Relaxed structures from a DFT study of cyclo[CH2CH2CH2CH2CH] adsorbed on Ni/Si-terminated NiSi(111)

They can include metastable forms and reference structures, such as a clean host or a free molecule. Learned potentials proposed many of the starting structures, and made any amorphous part.

A slab (C5H9Ni42Si48), relaxed in rev-vdW-DF2 with the first 51 atoms held:
104
Lattice="12.2077 0 0 -3.6401 9.4845 0 0 0 27.5" pbc="T T F"
Si 10.925 0.632 6
Si 5.643 3.794 6
Si 0.36 6.955 6
Ni 10.224 2.833 6.214
Ni 4.942 5.995 6.214
Ni -0.341 9.156 6.214
Si 5.426 0.475 6.349
Si 0.144 3.637 6.349
Si 7.069 6.798 6.349
Si 1.746 1.488 6.425
Si 8.671 4.65 6.425
Si 3.389 7.811 6.425
Ni 3.874 2.291 6.56
Ni -1.409 5.453 6.56
Ni 5.516 8.614 6.56
Si 8.455 1.331 6.774
Si 3.172 4.492 6.774
Si -2.11 7.654 6.774
Ni 6.365 2.25 7.511
Ni 1.083 5.412 7.511
Ni 8.008 8.573 7.511
Ni -0.119 1.743 7.78
Ni 6.806 4.905 7.78
Ni 1.523 8.066 7.78
Si 9.998 2.662 8.517
Si 4.716 5.824 8.517
Si -0.567 8.985 8.517
Ni 2.372 1.702 8.731
Ni 9.297 4.863 8.731
Ni 4.015 8.025 8.731
Si 6.102 0.357 8.942
Si 4.499 2.505 8.866
Si 0.82 3.518 8.942
Si -0.783 5.667 8.866
Si 7.745 6.68 8.942
Si 6.142 8.828 8.866
Ni 8.229 1.16 9.077
Ni 2.947 4.321 9.077
Ni -2.336 7.483 9.077
Si 0.603 0.2 9.291
Si 7.528 3.361 9.291
Si 2.246 6.522 9.291
Ni 10.721 1.119 10.028
Ni 5.438 4.28 10.028
Ni 0.156 7.441 10.028
Ni 4.236 0.612 10.296
Ni -1.046 3.773 10.296
Ni 5.879 6.934 10.296
Si 2.147 1.531 11.033
Si 9.072 4.692 11.033
Si 3.789 7.854 11.033
Ni 6.721 0.553 11.23
Ni 1.443 3.721 11.226
Ni 8.349 6.886 11.256
Si 8.855 1.35 11.408
Si 3.584 4.518 11.428
Si -1.71 7.661 11.418
Si 5.168 2.367 11.484
Si -0.118 5.527 11.503
Si 6.808 8.701 11.462
Ni 0.38 0.007 11.574
Ni 7.304 3.168 11.572
Ni 2.026 6.327 11.572
Si -0.313 2.229 11.791
Si 6.602 5.381 11.767
Si 1.32 8.544 11.799
Ni 9.773 3.14 12.536
Ni -0.801 9.458 12.54
Ni 4.482 6.309 12.616
Ni 4.928 8.941 12.837
Ni 3.282 2.609 12.855
Ni -2.018 5.782 12.871
Si 6.556 0.264 13.635
Si 1.271 3.466 13.631
Si 8.139 6.614 13.649
Ni 5.735 2.505 13.707
Ni 0.428 5.694 13.729
Ni 7.365 8.851 13.672
Si 0.928 0.042 13.931
Si 7.869 3.189 13.93
Ni 6.427 5 13.933
Si 2.554 6.4 13.929
Si 9.514 1.231 13.997
Ni -0.491 1.871 13.983
Si 4.219 4.379 14.006
Si -1.086 7.568 14.035
Ni 1.118 8.197 13.995
Si 4.197 0.913 14.233
Si -1.093 4.072 14.248
Si 5.787 7.298 14.321
H 4.288 6.88 16.197
C 5.321 7.276 16.188
H 8.738 0.005 16.272
H 6.565 5.458 16.547
H 8.202 7.251 16.524
H 7.441 9.436 16.74
C 5.406 8.637 16.903
C 6.268 6.4 17.037
C 7.459 7.323 17.338
C 6.869 8.757 17.391
H 4.711 8.622 17.761
H 5.747 6.128 17.973
H 7.978 7.039 18.264
H 6.91 9.178 18.405

A slab (C5H9Ni42Si48), relaxed in rev-vdW-DF2 with the first 51 atoms held:
104
Lattice="12.2077 0 0 -3.6401 9.4845 0 0 0 27.5" pbc="T T F"
Si 10.925 0.632 6
Si 5.643 3.794 6
Si 0.36 6.955 6
Ni 10.224 2.833 6.214
Ni 4.942 5.995 6.214
Ni -0.341 9.156 6.214
Si 5.426 0.475 6.349
Si 0.144 3.637 6.349
Si 7.069 6.798 6.349
Si 1.746 1.488 6.425
Si 8.671 4.65 6.425
Si 3.389 7.811 6.425
Ni 3.874 2.291 6.56
Ni -1.409 5.453 6.56
Ni 5.516 8.614 6.56
Si 8.455 1.331 6.774
Si 3.172 4.492 6.774
Si -2.11 7.654 6.774
Ni 6.365 2.25 7.511
Ni 1.083 5.412 7.511
Ni 8.008 8.573 7.511
Ni -0.119 1.743 7.78
Ni 6.806 4.905 7.78
Ni 1.523 8.066 7.78
Si 9.998 2.662 8.517
Si 4.716 5.824 8.517
Si -0.567 8.985 8.517
Ni 2.372 1.702 8.731
Ni 9.297 4.863 8.731
Ni 4.015 8.025 8.731
Si 6.102 0.357 8.942
Si 4.499 2.505 8.866
Si 0.82 3.518 8.942
Si -0.783 5.667 8.866
Si 7.745 6.68 8.942
Si 6.142 8.828 8.866
Ni 8.229 1.16 9.077
Ni 2.947 4.321 9.077
Ni -2.336 7.483 9.077
Si 0.603 0.2 9.291
Si 7.528 3.361 9.291
Si 2.246 6.522 9.291
Ni 10.721 1.119 10.028
Ni 5.438 4.28 10.028
Ni 0.156 7.441 10.028
Ni 4.236 0.612 10.296
Ni -1.046 3.773 10.296
Ni 5.879 6.934 10.296
Si 2.147 1.531 11.033
Si 9.072 4.692 11.033
Si 3.789 7.854 11.033
Ni 1.439 3.715 11.226
Ni 8.368 6.883 11.226
Ni 6.707 0.563 11.253
Si 8.855 1.339 11.418
Si 3.573 4.513 11.407
Si -1.699 7.679 11.428
Si 5.166 2.377 11.464
Si -0.113 5.529 11.486
Si 6.81 8.69 11.503
Ni 0.386 0.007 11.577
Ni 7.304 3.169 11.576
Ni 2.022 6.332 11.576
Si -0.324 2.223 11.799
Si 6.612 5.391 11.792
Si 1.319 8.544 11.765
Ni 9.761 3.136 12.543
Ni 4.491 6.303 12.537
Ni -0.803 9.47 12.616
Ni 3.284 2.621 12.829
Ni -1.999 5.771 12.854
Ni 4.909 8.944 12.869
Si 6.498 0.295 13.645
Si 1.27 3.429 13.624
Si 8.2 6.629 13.631
Ni 5.716 2.531 13.68
Ni 0.452 5.668 13.709
Ni 7.359 8.857 13.728
Si 0.92 0.087 13.941
Si 7.848 3.201 13.936
Si 2.588 6.348 13.936
Ni 1.15 8.159 13.928
Si 9.479 1.243 14.035
Ni -0.527 1.876 13.993
Si 4.231 4.395 14.001
Ni 6.435 5.034 13.984
Si -1.06 7.54 14.006
Si -1.086 4.076 14.236
Si 5.836 7.236 14.244
Si 4.137 0.97 14.319
H 3.11 3.056 16.003
C 3.761 0.952 16.202
H 3.097 0.08 16.336
H 5.915 0.396 16.483
C 3.074 2.239 16.748
H 5.767 2.819 16.905
H 2.009 2.069 16.963
C 5.053 0.775 17.056
C 5.304 2.159 17.661
H 4.859 0.042 17.858
C 3.891 2.654 17.984
H 3.839 3.737 18.174
H 5.972 2.13 18.534
H 3.514 2.138 18.882

A slab (C5H9Ni42Si48), relaxed in rev-vdW-DF2 with the first 51 atoms held:
104
Lattice="12.2077 0 0 -3.6401 9.4845 0 0 0 27.5" pbc="T T F"
Si 10.925 0.632 6
Si 5.643 3.794 6
Si 0.36 6.955 6
Ni 10.224 2.833 6.214
Ni 4.942 5.995 6.214
Ni -0.341 9.156 6.214
Si 5.426 0.475 6.349
Si 0.144 3.637 6.349
Si 7.069 6.798 6.349
Si 1.746 1.488 6.425
Si 8.671 4.65 6.425
Si 3.389 7.811 6.425
Ni 3.874 2.291 6.56
Ni -1.409 5.453 6.56
Ni 5.516 8.614 6.56
Si 8.455 1.331 6.774
Si 3.172 4.492 6.774
Si -2.11 7.654 6.774
Ni 6.365 2.25 7.511
Ni 1.083 5.412 7.511
Ni 8.008 8.573 7.511
Ni -0.119 1.743 7.78
Ni 6.806 4.905 7.78
Ni 1.523 8.066 7.78
Si 9.998 2.662 8.517
Si 4.716 5.824 8.517
Si -0.567 8.985 8.517
Ni 2.372 1.702 8.731
Ni 9.297 4.863 8.731
Ni 4.015 8.025 8.731
Si 6.102 0.357 8.942
Si 4.499 2.505 8.866
Si 0.82 3.518 8.942
Si -0.783 5.667 8.866
Si 7.745 6.68 8.942
Si 6.142 8.828 8.866
Ni 8.229 1.16 9.077
Ni 2.947 4.321 9.077
Ni -2.336 7.483 9.077
Si 0.603 0.2 9.291
Si 7.528 3.361 9.291
Si 2.246 6.522 9.291
Ni 10.721 1.119 10.028
Ni 5.438 4.28 10.028
Ni 0.156 7.441 10.028
Ni 4.236 0.612 10.296
Ni -1.046 3.773 10.296
Ni 5.879 6.934 10.296
Si 2.147 1.531 11.033
Si 9.072 4.692 11.033
Si 3.789 7.854 11.033
Ni 6.721 0.554 11.23
Ni 1.443 3.722 11.226
Ni 8.348 6.886 11.259
Si 8.857 1.349 11.409
Si 3.583 4.524 11.425
Si -1.711 7.66 11.418
Si 5.168 2.369 11.48
Si -0.117 5.527 11.506
Si 6.808 8.701 11.459
Ni 0.381 0.007 11.573
Ni 7.304 3.168 11.572
Ni 2.026 6.33 11.575
Si -0.313 2.229 11.791
Si 6.6 5.382 11.772
Si 1.319 8.546 11.8
Ni 9.772 3.139 12.537
Ni -0.803 9.458 12.541
Ni 4.474 6.313 12.632
Ni 3.281 2.606 12.848
Ni 4.93 8.944 12.831
Ni -2.019 5.781 12.873
Si 6.553 0.265 13.63
Si 1.273 3.47 13.63
Ni 5.737 2.506 13.7
Ni 0.43 5.697 13.732
Si 8.138 6.616 13.655
Ni 7.363 8.852 13.666
Si 0.926 0.044 13.93
Si 7.871 3.192 13.926
Ni 6.43 5.003 13.943
Si 2.552 6.42 13.935
Si 9.51 1.231 14.008
Ni -0.492 1.873 13.982
Si 4.224 4.369 13.988
Si -1.09 7.568 14.036
Ni 1.11 8.205 13.996
Si 4.196 0.919 14.233
Si -1.093 4.073 14.249
Si 5.779 7.29 14.331
C 5.357 7.514 16.202
H 4.526 8.243 16.188
H 7.169 8.794 16.444
H 4.326 5.555 16.471
H 6.627 4.869 16.571
H 8.162 6.601 16.579
C 5 6.249 17
C 6.575 8.044 16.99
C 6.359 5.613 17.344
C 7.383 6.779 17.342
H 4.475 6.559 17.921
H 6.205 8.532 17.91
H 6.328 5.074 18.302
H 7.905 6.886 18.303

A slab (C5H9Ni42Si48), relaxed in rev-vdW-DF2 with the first 51 atoms held:
104
Lattice="12.2077 0 0 -3.6401 9.4845 0 0 0 27.5" pbc="T T F"
Si 10.925 0.632 6
Si 5.643 3.794 6
Si 0.36 6.955 6
Ni 10.224 2.833 6.214
Ni 4.942 5.995 6.214
Ni -0.341 9.156 6.214
Si 5.426 0.475 6.349
Si 0.144 3.637 6.349
Si 7.069 6.798 6.349
Si 1.746 1.488 6.425
Si 8.671 4.65 6.425
Si 3.389 7.811 6.425
Ni 3.874 2.291 6.56
Ni -1.409 5.453 6.56
Ni 5.516 8.614 6.56
Si 8.455 1.331 6.774
Si 3.172 4.492 6.774
Si -2.11 7.654 6.774
Ni 6.365 2.25 7.511
Ni 1.083 5.412 7.511
Ni 8.008 8.573 7.511
Ni -0.119 1.743 7.78
Ni 6.806 4.905 7.78
Ni 1.523 8.066 7.78
Si 9.998 2.662 8.517
Si 4.716 5.824 8.517
Si -0.567 8.985 8.517
Ni 2.372 1.702 8.731
Ni 9.297 4.863 8.731
Ni 4.015 8.025 8.731
Si 6.102 0.357 8.942
Si 4.499 2.505 8.866
Si 0.82 3.518 8.942
Si -0.783 5.667 8.866
Si 7.745 6.68 8.942
Si 6.142 8.828 8.866
Ni 8.229 1.16 9.077
Ni 2.947 4.321 9.077
Ni -2.336 7.483 9.077
Si 0.603 0.2 9.291
Si 7.528 3.361 9.291
Si 2.246 6.522 9.291
Ni 10.721 1.119 10.028
Ni 5.438 4.28 10.028
Ni 0.156 7.441 10.028
Ni 4.236 0.612 10.296
Ni -1.046 3.773 10.296
Ni 5.879 6.934 10.296
Si 2.147 1.531 11.033
Si 9.072 4.692 11.033
Si 3.789 7.854 11.033
Ni 1.439 3.715 11.227
Ni 8.368 6.883 11.226
Ni 6.708 0.563 11.254
Si 8.855 1.339 11.417
Si 3.573 4.513 11.407
Si -1.7 7.678 11.427
Si 5.167 2.378 11.463
Si -0.113 5.529 11.485
Si 6.81 8.69 11.502
Ni 0.385 0.006 11.576
Ni 7.304 3.169 11.576
Ni 2.022 6.332 11.576
Si -0.324 2.222 11.799
Si 6.612 5.391 11.792
Si 1.319 8.544 11.765
Ni 9.761 3.136 12.544
Ni 4.491 6.302 12.537
Ni -0.802 9.469 12.612
Ni 3.284 2.621 12.829
Ni -1.999 5.771 12.854
Ni 4.909 8.943 12.868
Si 6.5 0.293 13.646
Si 1.27 3.428 13.626
Si 8.2 6.628 13.631
Ni 5.716 2.53 13.679
Ni 0.452 5.668 13.709
Ni 7.36 8.857 13.727
Si 0.92 0.085 13.939
Si 7.847 3.199 13.937
Si 2.588 6.346 13.935
Ni 1.15 8.158 13.929
Si 9.48 1.242 14.034
Ni -0.526 1.875 13.994
Si 4.231 4.393 14.001
Ni 6.434 5.033 13.985
Si -1.06 7.54 14.008
Si -1.086 4.076 14.236
Si 5.837 7.236 14.243
Si 4.137 0.968 14.312
H 3.066 3.065 16.058
C 3.761 0.939 16.189
H 2.995 0.152 16.305
H 5.938 0.898 16.534
C 3.227 2.269 16.805
C 5.012 0.559 17.033
H 1.46 8.954 17.166
H 2.246 2.085 17.272
H 5.07 3.268 17.382
C 4.268 2.677 17.859
C 4.841 1.34 18.341
H 3.837 3.289 18.664
H 5.783 1.444 18.9
H 4.113 0.832 18.996

A slab (C5H9Ni42Si48), relaxed in rev-vdW-DF2 with the first 51 atoms held:
104
Lattice="12.2077 0 0 -3.6401 9.4845 0 0 0 27.5" pbc="T T F"
Si 10.925 0.632 6
Si 5.643 3.794 6
Si 0.36 6.955 6
Ni 10.224 2.833 6.214
Ni 4.942 5.995 6.214
Ni -0.341 9.156 6.214
Si 5.426 0.475 6.349
Si 0.144 3.637 6.349
Si 7.069 6.798 6.349
Si 1.746 1.488 6.425
Si 8.671 4.65 6.425
Si 3.389 7.811 6.425
Ni 3.874 2.291 6.56
Ni -1.409 5.453 6.56
Ni 5.516 8.614 6.56
Si 8.455 1.331 6.774
Si 3.172 4.492 6.774
Si -2.11 7.654 6.774
Ni 6.365 2.25 7.511
Ni 1.083 5.412 7.511
Ni 8.008 8.573 7.511
Ni -0.119 1.743 7.78
Ni 6.806 4.905 7.78
Ni 1.523 8.066 7.78
Si 9.998 2.662 8.517
Si 4.716 5.824 8.517
Si -0.567 8.985 8.517
Ni 2.372 1.702 8.731
Ni 9.297 4.863 8.731
Ni 4.015 8.025 8.731
Si 6.102 0.357 8.942
Si 4.499 2.505 8.866
Si 0.82 3.518 8.942
Si -0.783 5.667 8.866
Si 7.745 6.68 8.942
Si 6.142 8.828 8.866
Ni 8.229 1.16 9.077
Ni 2.947 4.321 9.077
Ni -2.336 7.483 9.077
Si 0.603 0.2 9.291
Si 7.528 3.361 9.291
Si 2.246 6.522 9.291
Ni 10.721 1.119 10.028
Ni 5.438 4.28 10.028
Ni 0.156 7.441 10.028
Ni 4.236 0.612 10.296
Ni -1.046 3.773 10.296
Ni 5.879 6.934 10.296
Si 2.147 1.531 11.033
Si 9.072 4.692 11.033
Si 3.789 7.854 11.033
Ni 6.722 0.553 11.225
Ni 1.443 3.721 11.226
Ni 8.35 6.886 11.254
Si 8.856 1.352 11.408
Si 3.583 4.518 11.427
Si -1.71 7.662 11.417
Si 5.17 2.367 11.486
Si -0.115 5.528 11.503
Si 6.809 8.701 11.463
Ni 0.379 0.007 11.576
Ni 7.304 3.171 11.576
Ni 2.028 6.329 11.577
Si -0.313 2.229 11.793
Si 6.601 5.382 11.765
Si 1.318 8.546 11.798
Ni 9.773 3.141 12.537
Ni -0.804 9.459 12.544
Ni 4.48 6.309 12.616
Ni 4.927 8.944 12.829
Ni 3.283 2.609 12.854
Ni -2.017 5.782 12.869
Si 6.552 0.267 13.623
Si 1.275 3.467 13.631
Si 8.141 6.617 13.646
Ni 5.734 2.506 13.709
Ni 0.434 5.696 13.728
Ni 7.358 8.854 13.678
Si 0.922 0.038 13.937
Si 7.87 3.184 13.937
Ni 6.433 4.997 13.929
Si 2.562 6.41 13.941
Si 9.513 1.232 14.003
Ni -0.491 1.871 13.985
Si 4.223 4.378 14.006
Si -1.086 7.566 14.035
Ni 1.115 8.199 13.992
Si 4.196 0.914 14.236
Si -1.089 4.074 14.243
Si 5.78 7.293 14.318
H 4.755 9.38 16.045
C 5.408 7.276 16.199
H 4.791 6.372 16.346
H 7.611 6.955 16.482
C 4.644 8.521 16.734
H 3.564 8.331 16.823
C 6.703 7.173 17.067
H 7.243 9.276 17.138
H 6.59 6.349 17.791
C 6.793 8.516 17.802
C 5.327 8.87 18.065
H 8.813 0.437 18.352
H 7.406 8.463 18.713
H 4.928 8.238 18.876
